Relaxed structures: CoGa2

In CoGa2, one Ga atom in 24 (11-fold site) was replaced by Al or Cd. All runs used one cell of 36 atoms, in which the atoms and the lattice relaxed.

CoGa2 (P21/m), relaxed in r2SCAN:
{"group": "P2_1/m", "cell": {"a": 3.719, "b": 10.359, "c": 6.551, "beta": 106.48}, "sites": [["Co", "2e", 0.1458, 0.25, 0.2915], ["Co", "4f", 0.3557, 0.1293, 0.7115], ["Ga", "2e", 0.0433, 0.75, 0.0867], ["Ga", "2e", 0.2398, 0.75, 0.4795], ["Ga", "4f", 0.179, 0.0179, 0.358], ["Ga", "4f", 0.4439, 0.6067, 0.8879]]}

CoGa2 (P21/m), relaxed in PBEsol:
{"group": "P2_1/m", "cell": {"a": 3.707, "b": 10.333, "c": 6.541, "beta": 106.45}, "sites": [["Co", "2e", 0.1451, 0.25, 0.29], ["Co", "4f", 0.3555, 0.1294, 0.7111], ["Ga", "2e", 0.044, 0.75, 0.0879], ["Ga", "2e", 0.2403, 0.75, 0.4807], ["Ga", "4f", 0.1788, 0.0178, 0.3576], ["Ga", "4f", 0.4441, 0.6068, 0.8883]]}

CoGa2 (P21/m), relaxed in HSE06:
{"group": "P2_1/m", "cell": {"a": 3.698, "b": 10.376, "c": 6.562, "beta": 106.35}, "sites": [["Co", "2e", 0.142, 0.25, 0.2838], ["Co", "4f", 0.354, 0.1307, 0.7081], ["Ga", "2e", 0.0469, 0.75, 0.0938], ["Ga", "2e", 0.2442, 0.75, 0.4883], ["Ga", "4f", 0.1788, 0.0188, 0.3574], ["Ga", "4f", 0.446, 0.6072, 0.8923]]}

Al substituting for Ga (11-fold site) in CoGa2 (P21/m), 1 in 24, relaxed in r2SCAN:
36
Lattice="-1.8615 6.2801 0.0004 7.4443 -0.0005 0 -3.7222 -0.0005 -10.3442" pbc="T T T"
Ga -3.721 2.248 -10.163
Ga -0.002 2.249 -10.165
Ga -1.861 0.708 -9.23
Ga 1.86 0.705 -9.247
Co -3.722 4.469 -9.004
Co -0.001 4.47 -9.015
Co 0.001 1.833 -7.763
Co 3.721 1.834 -7.758
Ga -1.862 3.267 -7.756
Ga 1.862 3.273 -7.763
Ga -1.863 5.737 -7.758
Ga 1.862 5.739 -7.756
Co -0.002 4.464 -6.516
Co 3.724 4.473 -6.492
Ga 1.859 0.708 -6.283
Ga -1.859 0.685 -6.24
Ga -0.001 2.25 -5.36
Ga 3.723 2.243 -5.356
Ga -1.86 4.03 -4.988
Ga 1.86 4.032 -4.994
Ga 0 5.576 -4.081
Al 3.722 5.546 -4.003
Co -1.86 1.793 -3.837
Co 1.859 1.814 -3.839
Ga 0.01 0.546 -2.593
Ga 3.712 0.552 -2.594
Ga -0.002 3.006 -2.589
Ga 3.724 3.023 -2.594
Co -1.851 4.456 -2.592
Co 1.851 4.452 -2.595
Co 1.863 1.814 -1.343
Co 5.581 1.812 -1.342
Ga 0.001 5.583 -1.097
Ga 3.721 5.574 -1.107
Ga 1.858 4.032 -0.188
Ga 5.586 4.032 -0.189

Al substituting for Ga (11-fold site) in CoGa2 (P21/m), 1 in 24, relaxed in PBEsol:
36
Lattice="-1.8567 6.2686 0.0008 7.4249 -0.0005 0.0001 -3.7125 -0.0011 -10.3176" pbc="T T T"
Ga -3.712 2.239 -10.138
Ga -0.002 2.24 -10.141
Ga -1.856 0.704 -9.207
Ga 1.855 0.702 -9.22
Co -3.712 4.457 -8.98
Co -0.001 4.458 -8.99
Co 0 1.822 -7.742
Co 3.711 1.823 -7.738
Ga -1.858 3.254 -7.737
Ga 1.857 3.259 -7.742
Ga -1.858 5.719 -7.737
Ga 1.857 5.721 -7.736
Co -0.002 4.453 -6.5
Co 3.714 4.462 -6.477
Ga 1.855 0.704 -6.267
Ga -1.855 0.687 -6.234
Ga -0.001 2.241 -5.343
Ga 3.713 2.236 -5.339
Ga -1.854 4.025 -4.978
Ga 1.854 4.027 -4.984
Ga 0 5.567 -4.067
Al 3.712 5.542 -4.001
Co -1.855 1.794 -3.826
Co 1.854 1.813 -3.827
Ga 0.009 0.551 -2.584
Ga 3.703 0.556 -2.584
Ga -0.002 3.008 -2.581
Ga 3.714 3.022 -2.584
Co 1.848 4.449 -2.587
Co -1.848 4.454 -2.585
Co 1.857 1.812 -1.34
Co 5.567 1.811 -1.339
Ga 0.001 5.573 -1.096
Ga 3.711 5.565 -1.102
Ga 1.853 4.027 -0.184
Ga 5.572 4.027 -0.185

Al substituting for Ga (11-fold site) in CoGa2 (P21/m), 1 in 24, relaxed in HSE06:
36
Lattice="-1.8513 6.2959 -0.0035 7.4011 -0.0012 0 -3.7006 0.0064 -10.3601" pbc="T T T"
Ga -3.7 2.256 -10.172
Ga -0.002 2.256 -10.174
Ga 1.849 0.685 -9.254
Ga -1.85 0.688 -9.238
Co -3.701 4.464 -9.004
Co 0 4.467 -9.016
Co 0.002 1.794 -7.779
Co 3.698 1.796 -7.773
Ga -1.852 3.226 -7.771
Ga 1.851 3.232 -7.777
Ga -1.854 5.712 -7.771
Ga 1.852 5.715 -7.767
Co -0.003 4.459 -6.542
Co 3.702 4.471 -6.517
Ga -1.848 0.67 -6.254
Ga 1.847 0.686 -6.298
Ga 3.699 2.249 -5.376
Ga 0 2.256 -5.38
Ga -1.848 4.045 -4.986
Ga 1.848 4.049 -4.993
Ga -0.001 5.621 -4.085
Al 3.7 5.59 -4.015
Co -1.85 1.816 -3.837
Co 1.849 1.842 -3.832
Ga 0.009 0.593 -2.597
Ga 3.692 0.594 -2.597
Ga -0.004 3.072 -2.597
Ga 3.703 3.081 -2.598
Co -1.845 4.52 -2.597
Co 1.844 4.512 -2.6
Co 1.851 1.84 -1.362
Co 5.549 1.837 -1.365
Ga 0 5.623 -1.107
Ga 3.7 5.615 -1.113
Ga 1.847 4.045 -0.199
Ga 5.554 4.043 -0.201

Cd substituting for Ga (11-fold site) in CoGa2 (P21/m), 1 in 24, relaxed in r2SCAN:
36
Lattice="-1.8537 6.3344 0.0203 7.4099 -0.0015 0.0007 -3.706 -0.0327 -10.4397" pbc="T T T"
Ga -3.71 2.24 -10.232
Ga 0.001 2.237 -10.217
Ga -1.853 0.661 -9.345
Ga 1.85 0.657 -9.346
Co -3.701 4.466 -9.09
Co -0.006 4.464 -9.072
Co 0.007 1.794 -7.815
Co 3.694 1.797 -7.829
Ga -1.85 3.253 -7.822
Ga 1.846 3.257 -7.82
Ga -1.835 5.738 -7.824
Ga 1.831 5.74 -7.84
Co 3.697 4.442 -6.629
Co 0.006 4.477 -6.571
Ga -1.862 0.696 -6.474
Ga 1.859 0.686 -6.321
Ga -0.033 2.228 -5.388
Ga 3.732 2.263 -5.406
Ga 1.832 4.009 -5.019
Ga -1.833 4.063 -5.023
Cd 3.687 5.705 -4.169
Ga 0.016 5.62 -4.08
Co 1.865 1.819 -3.857
Co -1.874 1.976 -3.797
Ga 0.033 0.528 -2.564
Ga 3.679 0.576 -2.562
Ga 0.013 2.976 -2.583
Ga 3.689 3.101 -2.584
Co 1.768 4.482 -2.553
Co -1.77 4.477 -2.542
Co 1.864 1.82 -1.318
Co 5.544 1.818 -1.318
Ga 0.006 5.61 -1.061
Ga 3.699 5.618 -1.127
Ga 1.861 4.051 -0.173
Ga 5.549 4.058 -0.166

Cd substituting for Ga (11-fold site) in CoGa2 (P21/m), 1 in 24, relaxed in PBEsol:
36
Lattice="-1.8488 6.3188 0.0233 7.3916 -0.001 0.0004 -3.6964 -0.0377 -10.4042" pbc="T T T"
Ga -3.699 2.227 -10.198
Ga 0.001 2.225 -10.185
Ga -1.848 0.652 -9.315
Ga 1.846 0.652 -9.311
Co -3.692 4.449 -9.056
Co -0.006 4.447 -9.039
Co 0.006 1.78 -7.786
Co 3.687 1.783 -7.799
Ga -1.845 3.235 -7.795
Ga 1.843 3.238 -7.79
Ga -1.831 5.714 -7.796
Ga 1.829 5.715 -7.81
Co 3.689 4.422 -6.601
Co 0.006 4.459 -6.547
Ga -1.855 0.687 -6.444
Ga 1.853 0.677 -6.3
Ga -0.031 2.218 -5.365
Ga 3.722 2.243 -5.38
Ga 1.832 4.003 -5.002
Ga -1.833 4.058 -5.006
Cd 3.678 5.688 -4.151
Ga 0.016 5.603 -4.059
Co 1.857 1.815 -3.84
Co -1.864 1.968 -3.78
Ga 0.023 0.534 -2.566
Ga 3.677 0.578 -2.561
Ga 0.015 2.984 -2.569
Ga 3.679 3.093 -2.575
Co -1.775 4.47 -2.536
Co 1.773 4.481 -2.546
Co 1.859 1.816 -1.315
Co 5.532 1.82 -1.312
Ga 0.004 5.598 -1.066
Ga 3.691 5.607 -1.119
Ga 1.856 4.047 -0.169
Ga 5.536 4.053 -0.161

Cd substituting for Ga (11-fold site) in CoGa2 (P21/m), 1 in 24, relaxed in HSE06:
36
Lattice="-1.8388 6.3614 0.0183 7.3476 -0.0022 0.0013 -3.6756 -0.0292 -10.472" pbc="T T T"
Ga -3.679 2.256 -10.252
Ga 0 2.251 -10.235
Ga -1.837 0.644 -9.373
Ga 1.833 0.638 -9.375
Co -3.669 4.468 -9.102
Co -0.01 4.463 -9.081
Co 3.662 1.753 -7.854
Ga -1.818 5.718 -7.855
Ga 1.812 5.717 -7.878
Co 0.006 1.752 -7.839
Ga -1.837 3.214 -7.844
Ga 1.831 3.217 -7.839
Co 3.663 4.446 -6.66
Co 0.006 4.474 -6.607
Ga -1.85 0.655 -6.52
Ga 1.846 0.658 -6.354
Ga -0.041 2.224 -5.409
Ga 3.706 2.265 -5.433
Ga 1.813 4.025 -5.024
Ga -1.816 4.08 -5.024
Cd 3.655 5.762 -4.196
Ga 0.015 5.679 -4.093
Co 1.854 1.85 -3.85
Co -1.866 2.01 -3.783
Ga 0.026 0.578 -2.58
Ga 3.655 0.624 -2.576
Ga 0.011 3.038 -2.589
Ga 3.66 3.18 -2.593
Co 1.743 4.55 -2.557
Co -1.745 4.553 -2.54
Co 5.495 1.846 -1.329
Co 1.852 1.851 -1.336
Ga 0.006 5.67 -1.069
Ga 3.668 5.676 -1.141
Ga 1.846 4.074 -0.184
Ga 5.501 4.082 -0.173
